Relaxed structures from a DFT study of an adatom of Hf on free-standing monolayer 2H-MoS2

They can include metastable forms and reference structures, such as a clean host or a free molecule. Learned potentials proposed many of the starting structures, and made any amorphous part.

A slab (HfMo36S72, charge +2, net moment 2 μB), relaxed in r2SCAN+rVV10:
109
Lattice="19.0338 0 0 -9.5169 16.4837 0 0 0 19" pbc="T T F"
S 3.161 1.829 7.345
S 6.341 1.829 7.292
S 9.521 1.829 7.292
S 12.701 1.829 7.344
S 1.579 4.569 7.345
S 4.754 4.576 7.292
S 7.931 4.577 7.273
S 11.108 4.576 7.292
S 14.283 4.569 7.344
S -3.168 7.304 7.323
S -0.003 7.304 7.323
S 3.169 7.323 7.292
S 6.344 7.327 7.274
S 9.518 7.327 7.273
S 12.693 7.323 7.292
S -4.759 10.072 7.297
S -1.586 10.065 7.301
S 1.588 10.072 7.297
S 4.759 10.078 7.293
S 7.931 10.079 7.293
S 11.103 10.078 7.293
S -6.361 12.834 7.324
S -3.179 12.825 7.301
S 0.007 12.824 7.301
S 3.19 12.834 7.324
S 6.349 12.831 7.345
S 9.513 12.831 7.346
S -4.779 15.576 7.324
S -1.586 15.569 7.297
S 1.607 15.575 7.324
S -1.585 4.531 7.408
S -7.971 15.591 7.409
S 4.8 15.591 7.408
S -0.015 1.822 7.475
S 15.878 1.822 7.474
S 7.931 15.585 7.475
Mo 7.931 2.751 8.84
Mo 6.35 5.497 8.834
Mo 9.512 5.497 8.834
Mo 4.762 8.24 8.84
Mo 7.931 8.236 8.834
Mo 11.1 8.24 8.84
Mo 3.183 0.004 8.916
Mo 6.348 0.003 8.859
Mo 9.514 0.003 8.859
Mo 12.68 0.004 8.916
Mo 1.638 2.777 8.937
Mo 4.776 2.754 8.866
Mo 11.086 2.754 8.865
Mo 14.224 2.777 8.937
Mo 0.009 5.501 8.915
Mo 3.187 5.506 8.865
Mo 12.675 5.506 8.865
Mo 15.854 5.501 8.915
Mo -1.586 8.242 8.871
Mo 1.591 8.243 8.859
Mo 14.272 8.243 8.858
Mo -3.173 10.988 8.854
Mo 0.001 10.988 8.854
Mo 3.174 10.985 8.859
Mo 6.342 10.97 8.866
Mo 9.52 10.97 8.866
Mo 12.689 10.984 8.859
Mo -4.758 13.736 8.871
Mo -1.586 13.737 8.854
Mo 1.586 13.736 8.871
Mo 4.757 13.725 8.916
Mo 7.931 13.676 8.938
Mo 11.105 13.726 8.916
Mo -1.586 2.75 9.03
Mo -9.514 16.482 9.031
Mo 6.342 16.482 9.03
S 6.367 1.837 10.411
S 9.495 1.837 10.41
S 4.787 4.595 10.411
S 7.931 4.585 10.392
S 11.075 4.595 10.41
S 3.189 7.342 10.411
S 6.351 7.322 10.392
S 9.512 7.322 10.392
S 12.673 7.342 10.41
S -3.182 7.357 10.437
S 0.01 7.357 10.437
S 7.931 10.04 10.411
S -4.757 10.073 10.413
S -1.586 10.081 10.415
S 1.586 10.073 10.413
S 4.753 10.051 10.411
S 11.109 10.05 10.411
S -6.322 12.796 10.438
S -3.164 12.816 10.415
S -0.007 12.816 10.415
S 3.151 12.796 10.438
S -4.726 15.561 10.438
S -1.586 15.567 10.413
S 1.555 15.561 10.437
S 3.249 1.844 10.463
S 12.613 1.844 10.463
S -1.586 4.647 10.503
S 1.636 4.638 10.463
S 14.226 4.638 10.462
S 6.318 12.748 10.464
S 9.545 12.748 10.464
S -7.871 15.534 10.504
S 4.699 15.534 10.503
S 0.171 1.93 10.63
S 15.692 1.93 10.63
S 7.931 15.372 10.629
Hf 17.448 0.916 11.727

A slab (HfMo36S72, charge +2, net moment 2 μB), relaxed in r2SCAN+rVV10:
109
Lattice="19.0338 0 0 -9.5169 16.4837 0 0 0 19" pbc="T T F"
S 9.517 1.835 7.143
S 7.932 4.579 7.142
S 11.102 4.579 7.142
S -3.175 7.323 7.145
S 0.001 7.318 7.149
S 3.176 7.324 7.146
S 6.348 7.324 7.144
S 9.517 7.324 7.142
S 12.686 7.324 7.143
S -4.761 10.071 7.144
S -1.587 10.072 7.142
S 1.589 10.072 7.143
S 4.762 10.071 7.146
S -3.178 12.824 7.148
S 0.001 12.822 7.142
S 3.179 12.824 7.15
S -1.586 15.571 7.144
S 1.587 15.571 7.145
S 0 1.841 7.185
S 3.178 1.835 7.166
S 6.345 1.836 7.152
S 12.69 1.835 7.153
S 15.857 1.834 7.167
S -1.591 4.575 7.162
S 1.592 4.575 7.163
S 4.762 4.576 7.153
S 14.272 4.576 7.152
S 7.935 10.071 7.153
S 11.099 10.071 7.152
S -6.35 12.817 7.161
S 6.35 12.817 7.163
S 9.517 12.814 7.166
S -7.922 15.563 7.185
S -4.758 15.574 7.161
S 4.759 15.573 7.163
S 7.922 15.562 7.186
Mo 0.001 -0.001 8.713
Mo 3.192 0.014 8.735
Mo 6.353 0.004 8.709
Mo 9.517 0.003 8.701
Mo 12.682 0.004 8.711
Mo 15.843 0.014 8.736
Mo 1.608 2.756 8.736
Mo 4.768 2.752 8.721
Mo 7.935 2.751 8.703
Mo 11.1 2.751 8.703
Mo 14.267 2.752 8.721
Mo 17.427 2.756 8.736
Mo 0 5.493 8.715
Mo 3.18 5.499 8.711
Mo 6.35 5.495 8.704
Mo 9.517 5.494 8.7
Mo 12.684 5.495 8.703
Mo 15.854 5.499 8.71
Mo -1.587 8.241 8.701
Mo 1.589 8.241 8.702
Mo 4.762 8.24 8.702
Mo 7.933 8.236 8.704
Mo 11.102 8.236 8.703
Mo 14.273 8.24 8.7
Mo -3.173 10.987 8.7
Mo 0 10.989 8.697
Mo 3.174 10.987 8.702
Mo 6.345 10.98 8.711
Mo 9.517 10.978 8.721
Mo 12.69 10.98 8.709
Mo -4.759 13.737 8.713
Mo -1.585 13.738 8.7
Mo 1.586 13.738 8.701
Mo 4.76 13.737 8.716
Mo 7.934 13.713 8.736
Mo 11.101 13.713 8.735
S 3.196 1.844 10.288
S 6.362 1.835 10.267
S 9.517 1.834 10.259
S 12.672 1.836 10.268
S 15.838 1.845 10.289
S 0 1.858 10.292
S -1.599 4.604 10.275
S 1.599 4.603 10.275
S 4.772 4.591 10.268
S 7.936 4.581 10.26
S 11.099 4.581 10.26
S 14.263 4.591 10.268
S -3.176 7.334 10.26
S 0 7.333 10.261
S 3.177 7.334 10.262
S 6.347 7.324 10.261
S 9.518 7.32 10.26
S 12.688 7.325 10.259
S -4.753 10.066 10.26
S -1.585 10.074 10.255
S 1.585 10.074 10.256
S 4.754 10.065 10.262
S 7.927 10.056 10.268
S 11.109 10.056 10.267
S -6.328 12.796 10.274
S -3.166 12.817 10.26
S 0 12.819 10.255
S 3.166 12.817 10.262
S 6.33 12.797 10.276
S 9.518 12.793 10.288
S -7.906 15.554 10.291
S -4.73 15.566 10.274
S -1.577 15.567 10.26
S 1.577 15.567 10.261
S 4.731 15.566 10.275
S 7.908 15.554 10.292
Hf 0.001 -0.001 11.858

A slab (HfMo36S72, charge +2), relaxed in r2SCAN+rVV10:
109
Lattice="19.0338 0 0 -9.5169 16.4837 0 0 0 19" pbc="T T F"
S 3.182 1.823 7.322
S 6.353 1.829 7.286
S 9.53 1.832 7.295
S 1.584 4.592 7.321
S 4.765 4.583 7.281
S 7.941 4.581 7.277
S 11.115 4.578 7.307
S -3.173 7.299 7.335
S -0.007 7.306 7.321
S 3.175 7.334 7.286
S 6.352 7.333 7.277
S 9.524 7.33 7.288
S 12.695 7.321 7.312
S -4.764 10.07 7.313
S -1.592 10.062 7.307
S 1.586 10.073 7.296
S 4.765 10.084 7.295
S 7.936 10.084 7.307
S 11.102 10.08 7.312
S -6.369 12.833 7.335
S -3.184 12.821 7.308
S 0.002 12.822 7.301
S 3.188 12.832 7.323
S -4.78 15.572 7.321
S -1.587 15.568 7.297
S 1.604 15.575 7.323
S 0.008 1.836 7.425
S 12.716 1.839 7.359
S -1.592 4.522 7.407
S 14.282 4.559 7.363
S 6.364 12.84 7.358
S 9.503 12.836 7.363
S -7.983 15.591 7.407
S 4.788 15.585 7.396
S 15.876 1.81 7.481
S 7.919 15.591 7.481
Mo 7.937 2.752 8.84
Mo 6.355 5.5 8.832
Mo 9.516 5.498 8.846
Mo 4.766 8.244 8.84
Mo 7.934 8.239 8.846
Mo 3.181 0.009 8.906
Mo 6.347 0.003 8.855
Mo 9.512 0.003 8.858
Mo 1.658 2.789 8.898
Mo 4.784 2.757 8.851
Mo 11.09 2.752 8.876
Mo 0.013 5.497 8.906
Mo 3.194 5.512 8.851
Mo 12.678 5.502 8.885
Mo 15.85 5.491 8.922
Mo -1.586 8.237 8.877
Mo 1.591 8.242 8.855
Mo 11.101 8.241 8.859
Mo 14.273 8.241 8.876
Mo -3.175 10.988 8.864
Mo -0.001 10.987 8.855
Mo 3.173 10.983 8.858
Mo 6.343 10.975 8.875
Mo 9.518 10.975 8.885
Mo 12.687 10.988 8.876
Mo -4.762 13.739 8.877
Mo -1.588 13.737 8.855
Mo 1.582 13.734 8.869
Mo 4.751 13.729 8.918
Mo 11.095 13.728 8.922
Mo 3.162 16.481 8.918
Mo -0.016 0.048 8.997
Mo -1.552 2.71 8.998
Mo 14.24 2.771 8.963
Mo 7.935 13.693 8.962
Mo 6.301 16.458 9.043
S 6.367 1.84 10.405
S 9.495 1.835 10.414
S 3.253 1.853 10.444
S 1.645 4.638 10.444
S 4.788 4.595 10.4
S 7.929 4.584 10.395
S 11.075 4.591 10.425
S -3.174 7.348 10.448
S 0.013 7.347 10.434
S 3.191 7.341 10.405
S 6.349 7.322 10.395
S 9.511 7.322 10.407
S 12.676 7.341 10.429
S 7.927 10.042 10.425
S -4.755 10.075 10.428
S -1.584 10.079 10.42
S 1.585 10.07 10.412
S 4.75 10.052 10.414
S 11.109 10.054 10.429
S -6.326 12.808 10.448
S -3.166 12.82 10.42
S -0.009 12.815 10.415
S 3.145 12.792 10.436
S -4.734 15.569 10.434
S -1.59 15.568 10.412
S 1.548 15.558 10.436
S 12.616 1.838 10.47
S -1.578 4.606 10.488
S 14.234 4.635 10.481
S 6.314 12.754 10.47
S 9.545 12.757 10.481
S 4.67 15.516 10.513
S -7.903 15.562 10.488
S 0.222 1.959 10.592
S 15.686 1.85 10.67
S 7.858 15.405 10.671
Hf 17.553 0.975 11.723

A slab (HfMo36S72), relaxed in r2SCAN+rVV10:
109
Lattice="19.0338 0 0 -9.5169 16.4837 0 0 0 19" pbc="T T F"
S 9.517 1.858 7.632
S 0.001 2.002 7.569
S 0 12.794 7.631
S -1.577 15.555 7.615
S 1.578 15.555 7.615
S 3.194 1.775 7.728
S 15.841 1.775 7.727
S 6.345 1.855 7.652
S 12.689 1.855 7.652
S -1.608 4.589 7.679
S 1.609 4.589 7.679
S 4.768 4.585 7.689
S 7.937 4.617 7.674
S 11.097 4.617 7.674
S 14.267 4.585 7.689
S -3.188 7.325 7.685
S 0.001 7.313 7.671
S 3.189 7.325 7.685
S 6.371 7.359 7.716
S 9.517 7.376 7.733
S 12.664 7.359 7.716
S -4.781 10.074 7.711
S -1.593 10.053 7.662
S 1.594 10.053 7.662
S 4.782 10.074 7.711
S -3.18 12.799 7.667
S 3.181 12.799 7.667
S -4.754 15.56 7.726
S 4.755 15.56 7.726
S 7.982 10.135 7.803
S 11.053 10.135 7.803
S -6.373 12.828 7.805
S 6.374 12.828 7.805
S -7.805 15.473 7.777
S 7.806 15.473 7.777
S 9.517 12.914 7.97
Mo 0 0.05 8.903
Mo 6.405 0.008 9.195
Mo 9.517 0.001 9.168
Mo 12.63 0.008 9.195
Mo 4.777 2.749 9.243
Mo 14.257 2.749 9.243
Mo 1.615 2.758 9.223
Mo 7.94 2.763 9.204
Mo 11.095 2.763 9.204
Mo 17.42 2.758 9.223
Mo 0 5.488 9.231
Mo 3.18 5.5 9.243
Mo 6.354 5.506 9.246
Mo 9.517 5.513 9.249
Mo 12.681 5.506 9.246
Mo 15.854 5.5 9.243
Mo -1.584 8.231 9.229
Mo 1.585 8.231 9.229
Mo -3.155 10.976 9.236
Mo 0 10.973 9.205
Mo 3.156 10.976 9.236
Mo -1.57 13.724 9.19
Mo 1.571 13.724 9.19
Mo -4.755 8.239 9.26
Mo 4.756 8.239 9.26
Mo 7.937 8.261 9.308
Mo 11.098 8.261 9.308
Mo -6.325 10.97 9.317
Mo 6.326 10.97 9.316
Mo -4.698 13.713 9.28
Mo 4.699 13.713 9.28
Mo 9.517 11.033 9.428
Mo -6.274 16.452 9.365
Mo 6.275 16.452 9.365
Mo -7.825 13.773 9.491
Mo 7.826 13.773 9.49
S 0.001 1.739 10.686
S 9.517 1.825 10.742
S -1.54 15.563 10.741
S 1.541 15.563 10.74
S 6.384 1.835 10.769
S 12.651 1.835 10.769
S 3.201 1.863 10.817
S 15.834 1.863 10.817
S -1.589 4.576 10.788
S 1.59 4.576 10.788
S 4.77 4.582 10.797
S 7.937 4.572 10.788
S 11.098 4.572 10.788
S 14.264 4.582 10.797
S -3.159 7.321 10.802
S 0 7.316 10.785
S 3.16 7.321 10.802
S 6.333 7.316 10.825
S 9.517 7.313 10.846
S 12.702 7.316 10.825
S -4.706 10.049 10.828
S 4.707 10.049 10.828
S -1.565 10.061 10.78
S 1.566 10.061 10.78
S -3.096 12.801 10.796
S 0.001 12.811 10.75
S 3.097 12.801 10.796
S -4.568 15.569 10.805
S 4.569 15.569 10.805
S 7.901 10.062 10.908
S 11.134 10.062 10.908
S -6.204 12.738 10.896
S 6.205 12.738 10.896
S 9.517 12.915 11.044
Hf 9.517 15.791 11.296
S -7.206 15.31 11.431
S 7.207 15.31 11.431

A slab (HfMo36S72, net moment 2 μB), relaxed in r2SCAN+rVV10:
109
Lattice="19.0338 0 0 -9.5169 16.4837 0 0 0 19" pbc="T T F"
S 9.505 1.833 7.346
S 11.095 4.587 7.345
S 12.689 7.343 7.349
S 3.141 1.838 7.436
S 6.322 1.837 7.368
S 12.686 1.833 7.364
S 15.9 1.891 7.445
S -1.56 4.557 7.446
S 1.579 4.552 7.45
S 4.741 4.582 7.399
S 7.912 4.589 7.359
S 14.285 4.602 7.367
S -3.155 7.322 7.379
S 0.014 7.313 7.412
S 3.175 7.324 7.418
S 6.332 7.339 7.399
S 9.5 7.342 7.367
S -4.756 10.079 7.365
S -1.573 10.066 7.379
S 1.605 10.068 7.413
S 4.778 10.092 7.45
S 7.91 10.096 7.435
S 11.093 10.09 7.383
S -6.366 12.833 7.406
S -3.175 12.817 7.366
S 0.013 12.808 7.38
S 3.205 12.809 7.448
S 1.572 15.548 7.369
S 4.729 15.506 7.448
S -4.778 15.568 7.384
S -1.6 15.56 7.35
S 9.477 12.858 7.518
S -7.984 15.583 7.519
S -0.009 1.769 7.557
S 6.394 12.858 7.557
S 7.879 15.597 7.739
Mo 9.493 -0.001 8.905
Mo 12.637 0.006 8.933
Mo 7.924 2.751 8.908
Mo 11.087 2.756 8.904
Mo 14.243 2.791 8.931
Mo 6.342 5.495 8.94
Mo 9.51 5.498 8.907
Mo 12.678 5.516 8.903
Mo -4.756 8.245 8.917
Mo -1.583 8.245 8.945
Mo 11.106 8.24 8.917
Mo -6.333 10.982 8.938
Mo -3.167 10.986 8.923
Mo -0.001 10.985 8.946
Mo -4.747 13.73 8.938
Mo -1.587 13.733 8.918
Mo -3.17 16.482 8.918
Mo 3.205 0.001 8.986
Mo 15.65 0.126 9.013
Mo 1.595 2.746 9.041
Mo 4.761 2.751 8.955
Mo -3.173 5.509 8.953
Mo 0.006 5.505 8.994
Mo 3.175 5.495 8.977
Mo 1.588 8.241 8.971
Mo 4.759 8.238 8.977
Mo 7.929 8.236 8.955
Mo 3.167 10.978 8.995
Mo 6.35 10.98 9.041
Mo 9.532 10.959 8.985
Mo -7.897 13.717 9.032
Mo 1.575 13.73 8.955
Mo -1.566 2.781 9.057
Mo 4.742 13.701 9.059
Mo 7.969 13.697 9.185
Mo -9.466 16.469 9.186
S 6.365 1.828 10.48
S 9.505 1.836 10.457
S 12.645 1.858 10.482
S 4.778 4.579 10.513
S 7.94 4.573 10.472
S 11.093 4.587 10.456
S 14.234 4.624 10.482
S -3.184 7.345 10.494
S -0.007 7.35 10.527
S 3.173 7.325 10.531
S 6.354 7.309 10.513
S 9.531 7.309 10.479
S 12.688 7.33 10.469
S 11.14 10.033 10.502
S -4.745 10.064 10.481
S -1.595 10.078 10.495
S 1.563 10.067 10.528
S -6.283 12.785 10.527
S -3.157 12.813 10.481
S -0.022 12.822 10.495
S -4.706 15.556 10.502
S -1.59 15.567 10.47
S 1.529 15.582 10.484
S 3.222 1.834 10.551
S 15.815 2.006 10.647
S -1.594 4.649 10.559
S 1.602 4.606 10.56
S 4.743 10.045 10.56
S 7.954 10.028 10.55
S 9.621 12.689 10.605
S 3.11 12.792 10.56
S -7.767 15.542 10.605
S 0.026 1.875 10.651
S 6.322 12.773 10.651
S 4.59 15.523 10.651
S 8.548 15.207 11.17
Hf 6.616 16.333 11.655

A slab (HfMo36S72, net moment 4 μB), relaxed in r2SCAN+rVV10:
109
Lattice="19.0338 0 0 -9.5169 16.4837 0 0 0 19" pbc="T T F"
S 6.335 1.83 7.137
S 9.512 1.83 7.127
S 12.687 1.831 7.128
S 15.853 1.833 7.131
S -1.588 4.585 7.128
S 1.586 4.574 7.143
S 4.752 4.571 7.137
S 7.925 4.575 7.126
S 11.099 4.576 7.121
S 14.272 4.578 7.123
S -3.171 7.329 7.12
S 0.003 7.324 7.129
S 3.172 7.325 7.129
S 6.341 7.322 7.126
S 9.513 7.323 7.12
S 12.688 7.325 7.118
S -4.755 10.072 7.12
S -1.582 10.075 7.123
S 1.591 10.076 7.128
S 4.76 10.075 7.129
S 7.929 10.071 7.128
S 11.101 10.071 7.122
S -6.339 12.816 7.127
S -3.172 12.824 7.129
S 0.005 12.823 7.128
S 3.183 12.826 7.135
S 6.354 12.825 7.139
S 9.514 12.812 7.13
S -4.762 15.57 7.143
S -1.586 15.568 7.129
S 1.589 15.568 7.129
S 4.767 15.573 7.139
S -0.005 1.837 7.165
S 3.165 1.827 7.153
S -7.927 15.56 7.164
S 7.95 15.579 7.177
Mo 0.035 0.019 8.705
Mo 9.518 -0.001 8.684
Mo 12.687 0.002 8.688
Mo 15.851 0.027 8.699
Mo 4.757 2.746 8.701
Mo 7.928 2.746 8.685
Mo 11.098 2.748 8.68
Mo 1.589 2.756 8.717
Mo 14.267 2.754 8.687
Mo 17.418 2.763 8.687
Mo -3.178 5.502 8.679
Mo -0.002 5.498 8.692
Mo 3.173 5.5 8.691
Mo 6.343 5.493 8.685
Mo 9.514 5.493 8.677
Mo 12.685 5.496 8.675
Mo -4.758 8.241 8.674
Mo -1.586 8.245 8.679
Mo 1.587 8.245 8.684
Mo 4.759 8.242 8.684
Mo 7.929 8.237 8.68
Mo 11.102 8.237 8.675
Mo -6.34 10.98 8.679
Mo -3.169 10.987 8.679
Mo 0.003 10.991 8.682
Mo 3.175 10.991 8.686
Mo 6.345 10.986 8.688
Mo 9.518 10.978 8.686
Mo -4.756 13.732 8.692
Mo -1.582 13.735 8.684
Mo 1.589 13.738 8.686
Mo 4.767 13.741 8.696
Mo 7.95 13.714 8.699
Mo 11.103 13.702 8.687
Mo -6.335 16.482 8.717
Mo -3.166 16.481 8.691
S 6.351 1.83 10.248
S 9.516 1.832 10.239
S 12.68 1.837 10.241
S -1.601 4.599 10.245
S 4.761 4.584 10.248
S 7.932 4.579 10.238
S 11.1 4.581 10.233
S 14.267 4.589 10.236
S -3.175 7.332 10.233
S -0.002 7.334 10.24
S 3.173 7.334 10.243
S 6.345 7.325 10.239
S 9.517 7.322 10.233
S 12.688 7.325 10.23
S -4.754 10.067 10.233
S -1.584 10.074 10.236
S 1.587 10.076 10.24
S 4.758 10.071 10.242
S 7.931 10.062 10.24
S 11.107 10.061 10.235
S -6.334 12.797 10.245
S -3.166 12.814 10.24
S 0.003 12.819 10.24
S 3.175 12.822 10.244
S -1.578 15.564 10.243
S 1.585 15.568 10.243
S 3.179 1.835 10.273
S 15.842 1.851 10.259
S 1.59 4.603 10.256
S 6.347 12.81 10.25
S 9.525 12.794 10.259
S -4.735 15.559 10.256
S 4.751 15.574 10.251
S 7.939 15.573 10.298
S -0.02 1.906 10.351
S -7.875 15.513 10.351
Hf 0.072 0.041 11.882

A slab (HfMo36S72), relaxed in r2SCAN+rVV10:
109
Lattice="19.0338 0 0 -9.5169 16.4837 0 0 0 19" pbc="T T F"
S 9.49 1.839 7.329
S 12.649 1.854 7.305
S 11.083 4.598 7.328
S 12.689 7.342 7.339
S -1.599 15.56 7.34
S 3.135 1.836 7.44
S 6.313 1.839 7.363
S 4.735 4.583 7.399
S 7.903 4.595 7.35
S 14.285 4.588 7.355
S -3.154 7.314 7.376
S 0.013 7.308 7.415
S 3.173 7.326 7.42
S 6.328 7.344 7.399
S 9.495 7.349 7.362
S -4.753 10.075 7.362
S -1.569 10.064 7.378
S 1.608 10.072 7.415
S 7.908 10.103 7.439
S 11.095 10.089 7.382
S -6.362 12.831 7.406
S -3.171 12.815 7.363
S 0.02 12.811 7.377
S -4.777 15.567 7.383
S 1.583 15.555 7.355
S 15.888 1.849 7.459
S -1.565 4.54 7.454
S 1.575 4.546 7.454
S 4.781 10.1 7.454
S 3.217 12.822 7.454
S 9.479 12.859 7.529
S 4.756 15.535 7.46
S -7.983 15.582 7.53
S -0.016 1.759 7.57
S 6.399 12.871 7.57
S 7.905 15.583 7.734
Mo 6.351 -0.001 8.913
Mo 9.496 0.006 8.886
Mo 12.656 0.086 8.879
Mo 14.184 2.735 8.879
Mo 7.917 2.755 8.898
Mo 11.076 2.763 8.886
Mo -3.173 5.497 8.948
Mo 6.338 5.498 8.937
Mo 9.503 5.502 8.898
Mo 12.673 5.51 8.886
Mo -4.756 8.239 8.911
Mo -1.585 8.241 8.945
Mo 11.107 8.236 8.912
Mo -6.329 10.979 8.936
Mo -3.163 10.984 8.921
Mo 0.001 10.989 8.945
Mo -4.742 13.728 8.937
Mo -1.582 13.736 8.912
Mo 1.584 13.736 8.949
Mo 3.21 0.001 8.989
Mo 1.589 2.741 9.048
Mo 4.757 2.751 8.955
Mo 0.003 5.498 8.997
Mo 3.172 5.495 8.979
Mo 1.587 8.241 8.971
Mo 4.758 8.242 8.979
Mo 7.927 8.241 8.954
Mo 3.171 10.985 8.997
Mo 6.352 10.989 9.048
Mo 9.535 10.955 8.988
Mo -7.888 13.711 9.037
Mo 15.72 0.081 9.058
Mo -1.577 2.762 9.071
Mo 4.751 13.722 9.071
Mo 7.981 13.705 9.212
Mo -9.466 16.455 9.212
S 9.501 1.839 10.441
S 11.089 4.589 10.441
S 14.223 4.576 10.447
S 1.564 15.615 10.447
S 6.366 1.829 10.475
S 12.628 1.867 10.488
S 4.776 4.58 10.513
S 7.938 4.575 10.466
S -3.189 7.334 10.49
S -0.009 7.347 10.527
S 3.171 7.327 10.532
S 6.353 7.31 10.512
S 9.53 7.309 10.474
S 12.69 7.316 10.46
S 11.146 10.025 10.5
S -4.741 10.057 10.477
S -1.592 10.077 10.494
S 1.564 10.071 10.527
S -6.271 12.778 10.528
S -3.149 12.813 10.477
S -0.015 12.831 10.49
S -4.695 15.555 10.5
S -1.577 15.572 10.46
S 3.222 1.833 10.555
S -1.602 4.641 10.558
S 1.599 4.605 10.563
S 4.743 10.049 10.563
S 7.954 10.029 10.554
S 9.638 12.679 10.612
S 3.111 12.803 10.558
S -7.748 15.534 10.612
S 0.018 1.872 10.663
S 15.817 1.966 10.676
S 6.319 12.784 10.663
S 4.623 15.539 10.679
S 8.579 15.192 11.172
Hf 6.636 16.318 11.695

A slab (HfMo36S72, charge +1, net moment 1 μB), relaxed in r2SCAN+rVV10:
109
Lattice="19.0338 0 0 -9.5169 16.4837 0 0 0 19" pbc="T T F"
S 3.176 1.826 7.336
S 6.348 1.828 7.3
S 9.525 1.828 7.305
S 1.584 4.584 7.335
S 4.76 4.58 7.297
S 7.936 4.579 7.289
S 11.112 4.576 7.31
S -3.171 7.304 7.335
S -0.005 7.309 7.326
S 3.172 7.33 7.3
S 6.348 7.33 7.289
S 9.522 7.328 7.294
S 12.695 7.323 7.313
S -4.761 10.072 7.316
S -1.589 10.065 7.314
S 1.585 10.074 7.308
S 4.76 10.081 7.305
S 7.933 10.082 7.309
S 11.104 10.079 7.313
S -6.362 12.832 7.335
S -3.18 12.822 7.314
S 0.003 12.822 7.312
S 3.185 12.832 7.332
S -4.776 15.571 7.326
S -1.586 15.567 7.308
S 1.603 15.573 7.332
S 0.008 1.836 7.434
S 12.706 1.829 7.358
S -1.591 4.526 7.405
S 14.284 4.566 7.36
S 6.351 12.836 7.358
S 9.511 12.834 7.36
S -7.979 15.589 7.405
S 4.794 15.588 7.41
S 15.875 1.812 7.48
S 7.922 15.588 7.479
Mo 6.351 5.498 8.845
Mo 3.183 0.007 8.908
Mo 6.347 0.001 8.865
Mo 9.512 0 8.869
Mo 12.676 -0.001 8.922
Mo 7.934 2.749 8.851
Mo 1.647 2.782 8.916
Mo 4.779 2.754 8.866
Mo 11.09 2.751 8.878
Mo 0.012 5.5 8.908
Mo 3.189 5.508 8.866
Mo 9.515 5.497 8.851
Mo 12.679 5.503 8.883
Mo 15.852 5.499 8.92
Mo -4.759 8.243 8.876
Mo -1.586 8.24 8.88
Mo 1.589 8.243 8.865
Mo 4.762 8.243 8.851
Mo 7.932 8.239 8.851
Mo 11.103 8.241 8.86
Mo -6.344 10.988 8.876
Mo -3.173 10.988 8.869
Mo -0.001 10.988 8.865
Mo 3.171 10.985 8.869
Mo 6.342 10.975 8.878
Mo 9.519 10.975 8.883
Mo -4.759 13.737 8.88
Mo -1.588 13.736 8.865
Mo 1.582 13.734 8.88
Mo 4.751 13.724 8.922
Mo 11.102 13.725 8.92
Mo -0.014 0.042 8.995
Mo -1.555 2.715 8.995
Mo 14.233 2.772 8.95
Mo 7.932 13.688 8.95
Mo 6.332 16.475 9.035
S 6.364 1.836 10.416
S 9.497 1.834 10.421
S 4.783 4.593 10.414
S 7.93 4.583 10.404
S 11.079 4.591 10.426
S -3.174 7.349 10.449
S 0.009 7.347 10.44
S 3.187 7.34 10.416
S 6.349 7.323 10.404
S 9.513 7.323 10.409
S 12.678 7.34 10.428
S 7.93 10.046 10.426
S -4.756 10.075 10.43
S -1.585 10.078 10.426
S 1.584 10.071 10.422
S 4.752 10.054 10.421
S 11.11 10.056 10.428
S -6.325 12.806 10.449
S -3.167 12.818 10.426
S -0.009 12.815 10.425
S 3.147 12.796 10.446
S -4.736 15.565 10.44
S -1.59 15.566 10.422
S 1.553 15.558 10.446
S 3.243 1.845 10.455
S 12.619 1.838 10.472
S -1.578 4.61 10.483
S 1.633 4.633 10.455
S 14.237 4.633 10.475
S 6.316 12.756 10.472
S 9.545 12.759 10.475
S 4.694 15.53 10.505
S -7.9 15.559 10.483
S 0.184 1.939 10.622
S 15.668 1.904 10.698
S 7.896 15.36 10.7
Hf 17.475 0.929 11.711
